Relaxed structures from a DFT study of these cases:
- HfCl4 adsorbed on a full inhibitor layer of tris(dimethylamino)(methyl)silane (bound by SiMe(NMe2)3 + H* → SiC5H15N2* + C2H7N; 1.4 per nm²) on amorphous SiO2 with 4.1 OH per nm²
- the reaction O-H* + HfCl4 → O-HfCl3* + HCl at a full inhibitor layer of tris(dimethylamino)(methyl)silane (bound by SiMe(NMe2)3 + H* → SiC5H15N2* + C2H7N; 1.4 per nm²) on amorphous SiO2 with 4.1 OH per nm²
- the reaction O-[C5H15N2Si]* + HfCl4 → O-HfCl3* + [C5H15N2Si]Cl at a full inhibitor layer of tris(dimethylamino)(methyl)silane (bound by SiMe(NMe2)3 + H* → SiC5H15N2* + C2H7N; 1.4 per nm²) on amorphous SiO2 with 4.1 OH per nm²
- HfCl4 adsorbed on a full inhibitor layer of tris(dimethylamino)(methyl)silane (bound by SiMe(NMe2)3 + H* → SiC5H15N2* + C2H7N; 1.4 per nm²), less one molecule per cell, on amorphous SiO2 with 4.1 OH per nm²
- the reaction O-H* + HfCl4 → O-HfCl3* + HCl at a full inhibitor layer of tris(dimethylamino)(methyl)silane (bound by SiMe(NMe2)3 + H* → SiC5H15N2* + C2H7N; 1.4 per nm²), less one molecule per cell, on amorphous SiO2 with 4.1 OH per nm²
- the reaction O-[C5H15N2Si]* + HfCl4 → O-HfCl3* + [C5H15N2Si]Cl at a full inhibitor layer of tris(dimethylamino)(methyl)silane (bound by SiMe(NMe2)3 + H* → SiC5H15N2* + C2H7N; 1.4 per nm²), less one molecule per cell, on amorphous SiO2 with 4.1 OH per nm²

They can include metastable forms and reference structures, such as a clean host or a free molecule. Learned potentials proposed many of the starting structures, and made any amorphous part.

A slab (C5Cl4H26HfN2O60Si30), relaxed in r2SCAN+rVV10 with the first 34 atoms held:
128
Lattice="12.0481 0 0 -0.1842 12.0409 0 0 0 27.5" pbc="T T F"
H 6.495 8.504 6
H 1.397 2.37 6.221
H 5.891 4.253 6.189
H 11.44 11.547 6.235
O 0.269 11.591 6.618
O 0.771 2.226 6.933
O 8.161 3.645 7.092
H 10.633 4.226 7.212
Si 6.606 3.958 7.436
Si 6.571 8.685 7.449
Si 0.771 0.764 7.654
O 7.192 10.182 7.743
H 2.94 4.14 7.884
Si 9.444 3.98 8.027
O 5.941 2.668 8.148
O 7.549 7.546 8.092
O 5.076 8.57 8.086
O 2.237 0.405 8.21
O 6.488 5.182 8.481
O 9.145 0.083 8.704
O 11.695 0.874 8.784
O 9.067 5.368 8.81
O 3.884 10.753 8.875
O 9.703 2.679 8.951
Si 7.654 6.183 8.968
Si 7.948 10.878 9
Si 3.326 0.06 9.347
Si 10.2 1.178 9.301
Si 4.285 9.267 9.312
O 8.806 9.659 9.647
O 2.968 8.441 9.835
O 6.863 11.426 10.101
O 5.329 9.28 10.562
O 2.308 11.819 10.685
Si 3.017 4.298 9.324
O 3.048 5.894 9.458
O 4.475 1.159 9.66
Si 5.359 2.514 9.663
O 4.379 3.742 9.99
O 1.799 3.589 10.122
O 7.321 6.423 10.535
Si 2.855 7.018 10.57
O 6.527 2.633 10.791
O 10.344 1.102 10.903
O 1.402 6.769 11.241
Si 9.181 9.509 11.223
O 11.748 3.267 11.544
O 10.643 10.067 11.518
Si 1.316 3.309 11.647
O 4.133 7.043 11.589
O 9.047 3.213 11.697
O 9.017 7.985 11.709
Si 7.092 11.517 11.71
Si 10.447 2.387 11.896
Si 7.695 7.084 11.944
Si 4.967 8.406 11.927
O 7.956 0.887 12.033
Si 7.626 2.467 11.969
Si 1.982 0.284 12.126
O 8.122 10.352 12.115
O 1.976 1.917 12.189
O 0.29 11.842 12.342
O 6.427 7.972 12.514
O 1.742 4.568 12.6
Si 1.158 6.095 12.705
O 5.84 11.391 12.741
Si 11.394 10.639 12.832
O 4.02 9.266 12.905
O 8.056 6.054 13.132
O 11.687 6.051 13.276
O 2.688 11.574 13.251
O 10.628 1.905 13.413
O 0.176 9.371 13.382
O 7.178 2.844 13.479
O 1.89 7.183 13.678
O 10.366 11.316 13.896
Si 3.294 10.249 13.977
H 7.386 8.352 14.263
Si 1.059 8.423 14.365
Si 5.802 11.464 14.382
Si 10.273 0.769 14.508
Si 8.33 6.376 14.701
O 8.678 0.927 14.81
H 2.915 1.917 14.81
Si 7.393 1.95 14.84
O 6.135 0.922 14.911
H 1.348 2.742 14.877
Si 11.439 6.193 14.914
O 8.006 8 14.928
O 2.218 9.442 14.883
O 4.453 10.823 14.941
H 7.9 10.918 14.942
O 7.017 10.503 14.994
O 9.836 6.123 15.148
O -0.002 7.673 15.341
C 2.187 2.388 15.479
O 7.326 5.509 15.631
O 0.175 5.053 15.679
O 11.136 1.043 15.809
H 2.665 3.272 15.926
H 6.526 5.981 15.921
H 7.371 3.857 16.01
Cl 5.254 7.921 16.044
O 7.456 2.889 16.124
H 11.961 4.239 16.235
N 1.737 1.439 16.484
H 3.562 0.404 16.58
Hf 7.244 9.1 16.844
Cl 9.385 10.159 16.789
Si 0.122 1.459 17.013
H 9.66 2.87 17.023
C 2.835 0.871 17.25
N 11.725 3.123 17.401
C 10.314 3.366 17.736
H 10.102 4.44 17.704
H 3.369 1.635 17.833
H 2.476 0.105 17.937
H 1.6 3.53 18.17
Cl 6.102 10.638 18.162
H -0.057 11.334 18.185
Cl 7.913 7.409 18.299
C 11.906 0.319 18.441
C 0.556 3.728 18.414
H 0.41 4.812 18.428
H 10.849 0.312 18.714
H 10.065 3.006 18.742
H 0.435 0.614 19.319
H 0.348 3.342 19.42

A slab (C5Cl4H26HfN2O60Si30), relaxed in r2SCAN+rVV10 with the first 34 atoms held:
128
Lattice="12.0481 0 0 -0.1842 12.0409 0 0 0 27.5" pbc="T T F"
H 6.495 8.504 6
H 1.397 2.37 6.221
H 5.891 4.253 6.189
H 11.44 11.547 6.235
O 0.269 11.591 6.618
O 0.771 2.226 6.933
O 8.161 3.645 7.092
H 10.633 4.226 7.212
Si 6.606 3.958 7.436
Si 6.571 8.685 7.449
Si 0.771 0.764 7.654
O 7.192 10.182 7.743
H 2.94 4.14 7.884
Si 9.444 3.98 8.027
O 5.941 2.668 8.148
O 7.549 7.546 8.092
O 5.076 8.57 8.086
O 2.237 0.405 8.21
O 6.488 5.182 8.481
O 9.145 0.083 8.704
O 11.695 0.874 8.784
O 9.067 5.368 8.81
O 3.884 10.753 8.875
O 9.703 2.679 8.951
Si 7.654 6.183 8.968
Si 7.948 10.878 9
Si 3.326 0.06 9.347
Si 10.2 1.178 9.301
Si 4.285 9.267 9.312
O 8.806 9.659 9.647
O 2.968 8.441 9.835
O 6.863 11.426 10.101
O 5.329 9.28 10.562
O 2.308 11.819 10.685
Si 3.017 4.302 9.324
O 3.055 5.897 9.459
O 4.476 1.158 9.659
Si 5.358 2.514 9.662
O 4.376 3.739 9.99
O 1.795 3.6 10.121
O 7.32 6.418 10.537
Si 2.853 7.02 10.571
O 6.528 2.638 10.788
O 10.349 1.105 10.902
O 1.399 6.769 11.238
Si 9.175 9.502 11.226
O 11.745 3.277 11.546
O 10.639 10.056 11.522
Si 1.313 3.318 11.646
O 4.125 7.051 11.596
O 9.051 3.219 11.688
O 9.007 7.979 11.715
Si 7.095 11.522 11.709
Si 10.448 2.391 11.894
Si 4.962 8.412 11.929
O 7.963 0.892 12.021
Si 7.631 2.472 11.961
Si 7.687 7.076 11.952
Si 1.974 0.29 12.12
O 8.119 10.353 12.115
O 1.969 1.922 12.181
O 0.283 11.842 12.328
O 6.418 7.967 12.518
O 1.741 4.574 12.604
Si 1.164 6.104 12.71
O 5.845 11.407 12.744
Si 11.398 10.635 12.829
O 4.028 9.287 12.907
O 8.035 6.038 13.143
O 2.679 11.586 13.247
O 11.697 6.069 13.289
O 10.625 1.906 13.411
O 0.188 9.373 13.377
O 7.193 2.85 13.472
O 1.906 7.195 13.671
O 10.376 11.314 13.899
Si 3.296 10.269 13.975
H 7.232 8.269 14.278
Si 1.078 8.433 14.364
Si 5.795 11.492 14.382
Si 10.273 0.766 14.503
Si 8.318 6.389 14.703
O 8.674 0.906 14.793
H 2.9 1.922 14.803
Si 7.406 1.952 14.83
H 1.317 2.717 14.848
O 6.131 0.948 14.909
Si 11.443 6.227 14.924
O 7.922 7.997 14.914
O 2.226 9.461 14.883
O 4.44 10.87 14.939
H 7.891 10.937 14.948
O 7.004 10.533 15.015
O 9.839 6.226 15.14
O 0.033 7.69 15.356
C 2.159 2.389 15.46
O 7.335 5.479 15.618
O 0.14 5.068 15.699
O 11.12 1.054 15.811
H 2.617 3.289 15.895
H 7.412 3.857 15.956
Cl 5.173 8.063 16.044
O 7.501 2.893 16.109
H 11.928 4.253 16.253
N 1.721 1.446 16.476
H 7.081 5.887 16.462
H 3.561 0.441 16.593
Hf 7.191 9.124 16.819
Cl 9.388 10.074 16.776
Si 0.108 1.465 17.014
H 9.642 2.873 17.087
C 2.826 0.909 17.253
N 11.715 3.127 17.416
H 3.349 1.692 17.823
C 10.314 3.365 17.787
H 10.102 4.439 17.765
H 2.479 0.151 17.954
H 1.606 3.551 18.135
Cl 7.813 7.301 18.193
Cl 6.177 10.666 18.236
H -0.055 11.333 18.178
C 11.897 0.315 18.435
C 0.567 3.731 18.411
H 0.407 4.812 18.441
H 10.839 0.297 18.705
H 10.091 3.001 18.798
H 0.419 0.613 19.317
H 0.392 3.331 19.417

A slab (C5H26N2O60Si30), relaxed in r2SCAN+rVV10 with the first 34 atoms held:
123
Lattice="12.0481 0 0 -0.1842 12.0409 0 0 0 27.5" pbc="T T F"
H 6.495 8.504 6
H 1.397 2.37 6.221
H 5.891 4.253 6.189
H 11.44 11.547 6.235
O 0.269 11.591 6.618
O 0.771 2.226 6.933
O 8.161 3.645 7.092
H 10.633 4.226 7.212
Si 6.606 3.958 7.436
Si 6.571 8.685 7.449
Si 0.771 0.764 7.654
O 7.192 10.182 7.743
H 2.94 4.14 7.884
Si 9.444 3.98 8.027
O 5.941 2.668 8.148
O 7.549 7.546 8.092
O 5.076 8.57 8.086
O 2.237 0.405 8.21
O 6.488 5.182 8.481
O 9.145 0.083 8.704
O 11.695 0.874 8.784
O 9.067 5.368 8.81
O 3.884 10.753 8.875
O 9.703 2.679 8.951
Si 7.654 6.183 8.968
Si 7.948 10.878 9
Si 3.326 0.06 9.347
Si 10.2 1.178 9.301
Si 4.285 9.267 9.312
O 8.806 9.659 9.647
O 2.968 8.441 9.835
O 6.863 11.426 10.101
O 5.329 9.28 10.562
O 2.308 11.819 10.685
Si 3.024 4.292 9.321
O 3.04 5.889 9.441
O 4.472 1.161 9.66
Si 5.362 2.512 9.662
O 4.387 3.744 9.992
O 1.81 3.573 10.12
O 7.343 6.416 10.544
Si 2.856 7.012 10.555
O 6.539 2.621 10.781
O 10.354 1.106 10.903
O 1.403 6.763 11.229
Si 9.172 9.501 11.226
O 11.756 3.275 11.542
O 10.635 10.069 11.526
Si 1.325 3.3 11.643
O 4.131 7.026 11.572
O 9.05 3.205 11.721
O 9.019 7.98 11.708
Si 7.083 11.512 11.709
Si 10.458 2.39 11.895
Si 4.973 8.386 11.912
O 7.967 0.876 12.04
Si 7.626 2.453 11.969
Si 7.697 7.079 11.971
Si 1.989 0.273 12.133
O 8.116 10.35 12.11
O 1.973 1.907 12.198
O 0.297 11.828 12.37
O 6.41 7.945 12.508
O 1.764 4.56 12.593
Si 1.177 6.086 12.691
O 5.816 11.403 12.717
Si 11.382 10.633 12.841
O 4.008 9.236 12.888
O 8.068 6.061 13.169
O 11.712 6.034 13.271
O 2.708 11.57 13.258
O 10.673 1.897 13.41
O 0.168 9.369 13.396
O 7.14 2.829 13.467
O 1.905 7.181 13.663
O 10.344 11.307 13.913
Si 3.321 10.237 13.963
Si 1.07 8.416 14.354
Si 5.865 11.4 14.37
Si 10.27 0.778 14.497
Si 8.389 6.474 14.718
O 8.698 0.995 14.83
H 2.918 1.833 14.829
Si 7.36 1.947 14.832
H 7.588 8.673 14.798
H 7.966 10.77 14.793
O 6.152 0.867 14.923
H 1.388 2.72 14.911
Si 11.464 6.174 14.904
O 2.237 9.43 14.875
O 7.067 10.441 14.903
O 4.505 10.748 14.932
O 8.304 8.051 14.997
O 9.878 6.026 15.142
O 0.019 7.658 15.338
C 2.216 2.33 15.505
O 0.253 5.072 15.692
O 7.355 5.613 15.664
O 11.135 0.99 15.815
H 7.329 3.886 15.948
H 2.733 3.19 15.954
O 7.361 2.922 16.1
H -0.044 4.249 16.183
H 6.747 6.126 16.199
N 1.738 1.395 16.511
H 3.513 0.276 16.577
Si 0.115 1.419 17.01
H 9.661 2.845 16.968
C 2.817 0.774 17.257
N 11.718 3.074 17.397
H 10.11 4.417 17.628
C 10.306 3.342 17.689
H 3.395 1.513 17.833
H 2.432 0.027 17.95
H 1.582 3.493 18.176
H -0.109 11.277 18.167
C 11.875 0.266 18.431
C 0.535 3.693 18.408
H 0.39 4.777 18.406
H 10.816 0.288 18.7
H 10.025 3.006 18.696
H 0.403 0.537 19.317
H 0.32 3.321 19.419

A slab (C5H26N2O60Si30), relaxed in r2SCAN+rVV10 with the first 34 atoms held:
123
Lattice="12.0481 0 0 -0.1842 12.0409 0 0 0 27.5" pbc="T T F"
H 6.495 8.504 6
H 1.397 2.37 6.221
H 5.891 4.253 6.189
H 11.44 11.547 6.235
O 0.269 11.591 6.618
O 0.771 2.226 6.933
O 8.161 3.645 7.092
H 10.633 4.226 7.212
Si 6.606 3.958 7.436
Si 6.571 8.685 7.449
Si 0.771 0.764 7.654
O 7.192 10.182 7.743
H 2.94 4.14 7.884
Si 9.444 3.98 8.027
O 5.941 2.668 8.148
O 7.549 7.546 8.092
O 5.076 8.57 8.086
O 2.237 0.405 8.21
O 6.488 5.182 8.481
O 9.145 0.083 8.704
O 11.695 0.874 8.784
O 9.067 5.368 8.81
O 3.884 10.753 8.875
O 9.703 2.679 8.951
Si 7.654 6.183 8.968
Si 7.948 10.878 9
Si 3.326 0.06 9.347
Si 10.2 1.178 9.301
Si 4.285 9.267 9.312
O 8.806 9.659 9.647
O 2.968 8.441 9.835
O 6.863 11.426 10.101
O 5.329 9.28 10.562
O 2.308 11.819 10.685
Si 3.023 4.292 9.321
O 3.035 5.889 9.446
O 4.472 1.162 9.66
Si 5.363 2.513 9.663
O 4.387 3.745 9.992
O 1.81 3.57 10.118
O 7.336 6.417 10.541
Si 2.852 7.014 10.558
O 6.537 2.622 10.786
O 10.354 1.105 10.903
O 1.401 6.764 11.235
Si 9.175 9.499 11.225
O 11.755 3.276 11.539
O 10.639 10.063 11.524
Si 1.324 3.299 11.641
O 4.129 7.027 11.575
O 9.051 3.203 11.726
O 9.019 7.977 11.699
Si 7.085 11.51 11.71
Si 10.459 2.388 11.896
Si 4.972 8.388 11.912
O 7.966 0.875 12.04
Si 7.625 2.452 11.972
Si 7.697 7.08 11.967
Si 1.99 0.271 12.134
O 8.119 10.349 12.109
O 1.97 1.905 12.196
O 0.3 11.82 12.371
O 6.407 7.941 12.509
O 1.767 4.558 12.592
Si 1.177 6.083 12.697
O 5.822 11.398 12.723
Si 11.385 10.625 12.841
O 4.009 9.238 12.89
O 8.063 6.051 13.155
O 11.716 6.023 13.284
O 2.712 11.572 13.26
O 10.683 1.894 13.408
O 0.169 9.36 13.397
O 7.142 2.826 13.474
O 1.908 7.174 13.671
O 10.346 11.301 13.91
Si 3.323 10.239 13.966
Si 1.072 8.412 14.358
Si 5.873 11.393 14.376
Si 10.282 0.773 14.494
Si 8.413 6.468 14.701
O 8.711 0.995 14.829
H 2.939 1.901 14.798
Si 7.37 1.942 14.838
H 1.361 2.701 14.847
H 7.624 8.664 14.808
H 7.974 10.75 14.781
O 6.165 0.86 14.93
Si 11.471 6.166 14.918
O 8.374 8.06 14.908
O 2.237 9.431 14.875
O 7.072 10.432 14.909
O 4.508 10.748 14.935
O 9.885 6.002 15.155
O 0.021 7.655 15.343
C 2.2 2.367 15.458
H 6.455 5.773 15.525
O 0.264 5.071 15.712
O 7.393 5.623 15.675
O 11.156 0.98 15.808
H 2.66 3.263 15.9
H 7.433 3.875 15.977
O 7.36 2.911 16.111
H -0.034 4.244 16.198
H 3.585 0.386 16.542
N 1.761 1.419 16.469
Si 0.145 1.416 16.993
H 9.674 2.818 16.956
C 2.866 0.853 17.221
N 11.725 3.062 17.396
C 10.31 3.309 17.689
H 10.102 4.383 17.65
H 3.407 1.619 17.796
H 2.515 0.09 17.914
H -0.01 11.269 18.138
H 1.582 3.491 18.189
C 11.95 0.25 18.41
C 0.532 3.677 18.418
H 0.376 4.759 18.429
H 10.895 0.241 18.696
H 10.028 2.949 18.688
H 0.484 0.531 19.29
H 0.316 3.29 19.423

A slab (C5Cl4H26HfN2O60Si30), relaxed in r2SCAN+rVV10 with the first 34 atoms held:
128
Lattice="12.0481 0 0 -0.1842 12.0409 0 0 0 27.5" pbc="T T F"
H 6.495 8.504 6
H 1.397 2.37 6.221
H 5.891 4.253 6.189
H 11.44 11.547 6.235
O 0.269 11.591 6.618
O 0.771 2.226 6.933
O 8.161 3.645 7.092
H 10.633 4.226 7.212
Si 6.606 3.958 7.436
Si 6.571 8.685 7.449
Si 0.771 0.764 7.654
O 7.192 10.182 7.743
H 2.94 4.14 7.884
Si 9.444 3.98 8.027
O 5.941 2.668 8.148
O 7.549 7.546 8.092
O 5.076 8.57 8.086
O 2.237 0.405 8.21
O 6.488 5.182 8.481
O 9.145 0.083 8.704
O 11.695 0.874 8.784
O 9.067 5.368 8.81
O 3.884 10.753 8.875
O 9.703 2.679 8.951
Si 7.654 6.183 8.968
Si 7.948 10.878 9
Si 3.326 0.06 9.347
Si 10.2 1.178 9.301
Si 4.285 9.267 9.312
O 8.806 9.659 9.647
O 2.968 8.441 9.835
O 6.863 11.426 10.101
O 5.329 9.28 10.562
O 2.308 11.819 10.685
Si 3.026 4.293 9.32
O 3.052 5.89 9.44
O 4.477 1.157 9.658
Si 5.365 2.509 9.665
O 4.387 3.74 9.994
O 1.805 3.579 10.109
O 7.34 6.416 10.546
Si 2.851 7.012 10.552
O 6.538 2.606 10.793
O 10.345 1.105 10.902
O 1.394 6.763 11.212
Si 9.163 9.489 11.228
O 11.745 3.278 11.526
O 10.614 10.07 11.528
Si 1.314 3.308 11.632
O 4.119 7.028 11.579
O 9.045 3.198 11.737
O 9.001 7.976 11.73
Si 7.078 11.52 11.701
Si 10.458 2.384 11.903
Si 4.954 8.392 11.913
O 7.974 0.865 12.05
Si 7.624 2.445 11.986
Si 7.672 7.076 11.98
Si 1.974 0.282 12.124
O 8.082 10.326 12.125
O 1.961 1.913 12.182
O 0.286 11.826 12.335
O 6.394 7.954 12.504
O 1.758 4.567 12.579
Si 1.168 6.091 12.679
O 5.81 11.403 12.709
Si 11.378 10.639 12.836
O 3.989 9.262 12.869
O 8.029 6.053 13.181
O 11.702 6.041 13.25
O 2.685 11.585 13.257
O 10.691 1.89 13.408
O 0.161 9.369 13.382
O 7.132 2.799 13.486
O 1.896 7.188 13.647
O 10.348 11.317 13.898
H 7.586 10.041 13.976
Si 3.29 10.246 13.954
Si 1.057 8.416 14.347
Si 5.834 11.4 14.354
Si 10.306 0.777 14.52
Si 8.4 6.445 14.718
H 2.983 1.943 14.767
H 1.398 2.732 14.813
O 7.094 10.377 14.753
O 8.751 1.044 14.877
Si 7.389 1.932 14.862
Si 11.478 6.159 14.891
O 2.219 9.436 14.868
O 4.474 10.775 14.917
O 6.207 0.82 14.953
O 8.178 8.007 15.012
O 9.889 6.009 15.131
O 0.007 7.653 15.324
C 2.247 2.419 15.423
O 0.272 5.047 15.644
O 7.335 5.591 15.666
H 5.796 6.682 15.651
O 11.239 0.998 15.789
H 2.703 3.329 15.838
H 7.263 3.873 15.906
Cl 5.141 7.785 15.914
O 7.314 2.922 16.114
H -0.007 4.231 16.189
N 1.824 1.495 16.461
Hf 7.677 9.169 16.546
H 3.657 0.472 16.56
H 7.468 5.836 16.603
H 9.712 2.863 16.86
Si 0.207 1.472 16.982
Cl 9.703 10.211 16.95
C 2.941 0.965 17.224
N 11.752 3.125 17.347
C 10.326 3.346 17.617
H 10.11 4.42 17.597
Cl 6.153 10.615 17.657
H 3.485 1.758 17.759
H 2.604 0.231 17.954
H 1.584 3.578 18.185
Cl 7.835 7.41 18.16
H 0.125 11.389 18.246
C 0.527 3.753 18.39
H 0.357 4.833 18.392
C 0.004 0.375 18.456
H 10.028 2.962 18.6
H 11.004 0.345 18.758
H 0.59 0.734 19.304
H 0.29 3.366 19.388

A slab (C5Cl3H25HfN2O60Si30), relaxed in r2SCAN+rVV10 with the first 34 atoms held:
126
Lattice="12.0481 0 0 -0.1842 12.0409 0 0 0 27.5" pbc="T T F"
H 6.495 8.504 6
H 1.397 2.37 6.221
H 5.891 4.253 6.189
H 11.44 11.547 6.235
O 0.269 11.591 6.618
O 0.771 2.226 6.933
O 8.161 3.645 7.092
H 10.633 4.226 7.212
Si 6.606 3.958 7.436
Si 6.571 8.685 7.449
Si 0.771 0.764 7.654
O 7.192 10.182 7.743
H 2.94 4.14 7.884
Si 9.444 3.98 8.027
O 5.941 2.668 8.148
O 7.549 7.546 8.092
O 5.076 8.57 8.086
O 2.237 0.405 8.21
O 6.488 5.182 8.481
O 9.145 0.083 8.704
O 11.695 0.874 8.784
O 9.067 5.368 8.81
O 3.884 10.753 8.875
O 9.703 2.679 8.951
Si 7.654 6.183 8.968
Si 7.948 10.878 9
Si 3.326 0.06 9.347
Si 10.2 1.178 9.301
Si 4.285 9.267 9.312
O 8.806 9.659 9.647
O 2.968 8.441 9.835
O 6.863 11.426 10.101
O 5.329 9.28 10.562
O 2.308 11.819 10.685
Si 3.025 4.293 9.32
O 3.046 5.89 9.435
O 4.476 1.158 9.659
Si 5.365 2.511 9.666
O 4.387 3.742 9.993
O 1.807 3.58 10.116
O 7.345 6.419 10.546
Si 2.85 7.01 10.55
O 6.537 2.608 10.795
O 10.343 1.1 10.903
O 1.394 6.76 11.213
Si 9.166 9.489 11.227
O 11.747 3.267 11.529
O 10.617 10.075 11.526
Si 1.315 3.305 11.638
O 4.124 7.022 11.57
O 9.047 3.196 11.736
O 9.004 7.979 11.735
Si 7.078 11.521 11.699
Si 10.457 2.378 11.904
Si 4.957 8.385 11.908
Si 7.624 2.449 11.99
Si 7.675 7.075 11.983
Si 1.985 0.281 12.129
O 7.969 0.867 12.052
O 8.085 10.329 12.125
O 1.97 1.912 12.186
O 0.296 11.827 12.349
O 6.398 7.96 12.5
O 1.743 4.566 12.588
Si 1.158 6.093 12.68
O 5.809 11.395 12.704
Si 11.383 10.638 12.835
O 3.99 9.245 12.872
O 8.025 6.057 13.184
O 11.687 6.061 13.243
O 2.704 11.581 13.258
O 10.688 1.884 13.411
O 0.165 9.367 13.378
O 7.142 2.805 13.491
O 1.895 7.186 13.647
H 7.585 10.052 13.928
O 10.347 11.308 13.899
Si 3.302 10.237 13.954
Si 1.06 8.416 14.346
Si 5.842 11.403 14.348
Si 10.298 0.77 14.519
Si 8.323 6.431 14.745
O 7.139 10.407 14.728
H 2.958 1.908 14.768
H 1.386 2.725 14.823
O 6.192 0.828 14.938
O 8.74 1.024 14.871
Si 7.387 1.934 14.866
Si 11.442 6.185 14.881
O 2.223 9.435 14.866
O 4.501 10.74 14.916
O 9.854 6.103 15.126
O 8.024 7.988 15.052
O 0.01 7.661 15.327
C 2.233 2.397 15.428
O 0.21 5.049 15.627
O 7.326 5.507 15.655
O 11.216 0.977 15.802
H 2.709 3.299 15.839
H 7.303 3.864 15.949
O 7.331 2.9 16.131
H 11.981 4.236 16.172
N 1.802 1.482 16.471
H 7.149 5.904 16.522
Hf 7.809 9.28 16.516
H 3.621 0.433 16.562
H 9.68 2.827 16.893
Si 0.185 1.467 16.99
Cl 9.947 10.009 16.963
C 2.915 0.936 17.229
N 11.725 3.119 17.343
C 10.302 3.319 17.639
H 10.065 4.388 17.624
Cl 6.327 10.805 17.57
H 3.472 1.72 17.762
H 2.569 0.208 17.961
H 1.567 3.606 18.141
Cl 7.402 7.549 18.088
H 0.132 11.408 18.301
C 0.512 3.767 18.366
H 0.325 4.843 18.365
C 12.027 0.389 18.478
H 10.03 2.925 18.627
H 10.974 0.339 18.761
H 0.537 0.784 19.33
H 0.3 3.383 19.372

A slab (C5H26N2O60Si30), relaxed in r2SCAN+rVV10 with the first 34 atoms held:
123
Lattice="12.0481 0 0 -0.1842 12.0409 0 0 0 27.5" pbc="T T F"
H 6.495 8.504 6
H 1.397 2.37 6.221
H 5.891 4.253 6.189
H 11.44 11.547 6.235
O 0.269 11.591 6.618
O 0.771 2.226 6.933
O 8.161 3.645 7.092
H 10.633 4.226 7.212
Si 6.606 3.958 7.436
Si 6.571 8.685 7.449
Si 0.771 0.764 7.654
O 7.192 10.182 7.743
H 2.94 4.14 7.884
Si 9.444 3.98 8.027
O 5.941 2.668 8.148
O 7.549 7.546 8.092
O 5.076 8.57 8.086
O 2.237 0.405 8.21
O 6.488 5.182 8.481
O 9.145 0.083 8.704
O 11.695 0.874 8.784
O 9.067 5.368 8.81
O 3.884 10.753 8.875
O 9.703 2.679 8.951
Si 7.654 6.183 8.968
Si 7.948 10.878 9
Si 3.326 0.06 9.347
Si 10.2 1.178 9.301
Si 4.285 9.267 9.312
O 8.806 9.659 9.647
O 2.968 8.441 9.835
O 6.863 11.426 10.101
O 5.329 9.28 10.562
O 2.308 11.819 10.685
Si 3.025 4.293 9.322
O 3.043 5.89 9.445
O 4.472 1.161 9.659
Si 5.363 2.512 9.662
O 4.386 3.743 9.992
O 1.81 3.577 10.121
O 7.337 6.413 10.543
Si 2.858 7.014 10.557
O 6.541 2.625 10.778
O 10.361 1.105 10.902
O 1.404 6.76 11.231
Si 9.172 9.497 11.227
O 11.756 3.279 11.545
O 10.64 10.052 11.533
Si 1.325 3.298 11.643
O 4.127 7.033 11.579
O 9.054 3.208 11.718
O 9.015 7.975 11.704
Si 7.088 11.516 11.71
Si 10.459 2.389 11.894
Si 4.973 8.393 11.917
O 7.979 0.88 12.022
Si 7.629 2.455 11.963
Si 7.69 7.079 11.969
Si 1.991 0.27 12.134
O 8.119 10.352 12.11
O 1.969 1.904 12.197
O 0.303 11.814 12.371
O 6.411 7.952 12.506
O 1.763 4.555 12.6
Si 1.186 6.083 12.693
O 5.829 11.424 12.731
Si 11.388 10.62 12.846
O 4.02 9.25 12.897
O 8.051 6.059 13.169
O 11.72 6.027 13.281
O 2.713 11.572 13.255
O 10.675 1.896 13.408
O 0.168 9.356 13.417
O 7.146 2.826 13.461
O 1.916 7.174 13.665
O 10.356 11.297 13.918
Si 3.333 10.251 13.973
Si 1.095 8.414 14.361
Si 5.87 11.425 14.386
Si 10.275 0.772 14.497
Si 8.378 6.507 14.704
O 8.696 0.97 14.804
Si 7.385 1.955 14.831
H 7.6 8.701 14.816
H 7.964 10.797 14.815
O 6.161 0.891 14.945
H 2.847 1.714 14.942
H 1.133 2.137 14.86
Si 11.452 6.205 14.901
O 2.254 9.43 14.879
O 7.066 10.461 14.923
O 4.506 10.777 14.942
O 8.343 8.093 14.951
O 9.872 6.064 15.13
O 0.056 7.646 15.359
C 1.971 1.986 15.541
O 7.305 5.681 15.633
H 11.907 4.177 15.744
O 11.138 1.04 15.807
O 0.189 5.079 15.76
H 7.356 3.907 15.899
H 2.197 2.948 16.026
O 7.457 2.954 16.078
H 11.773 10.264 16.211
N 1.668 0.938 16.497
H 7.12 6.073 16.49
H 3.672 0.378 16.804
Si 0.093 0.517 17.017
C 11.724 10.728 17.197
C 2.788 0.663 17.383
H 10.754 10.461 17.62
H 0.447 10.268 17.817
H 3.053 1.538 17.995
H 0.962 2.945 18.032
H 2.364 11.883 18.061
H 11.334 3.396 18.401
N 11.769 1.314 18.485
C 0.103 2.704 18.658
H 9.747 1.548 19.094
H 10.205 11.94 19.2
C 10.642 0.952 19.323
H 0.381 2.899 19.7
H 10.887 1.114 20.38
